Relaxed crystal structures

Sc3TlB (Pm-3m), relaxed in PBEsol:
{"group": "Pm-3m", "cell": {"a": 4.632}, "sites": [["Sc", "3c", 0, 0.5, 0.5], ["Tl", "1a", 0, 0, 0], ["B", "1b", 0.5, 0.5, 0.5]]}

Dy3InN (Pm-3m), relaxed in r2SCAN:
{"group": "Pm-3m", "cell": {"a": 4.791}, "sites": [["Dy", "3c", 0, 0.5, 0.5], ["In", "1a", 0, 0, 0], ["N", "1b", 0.5, 0.5, 0.5]]}
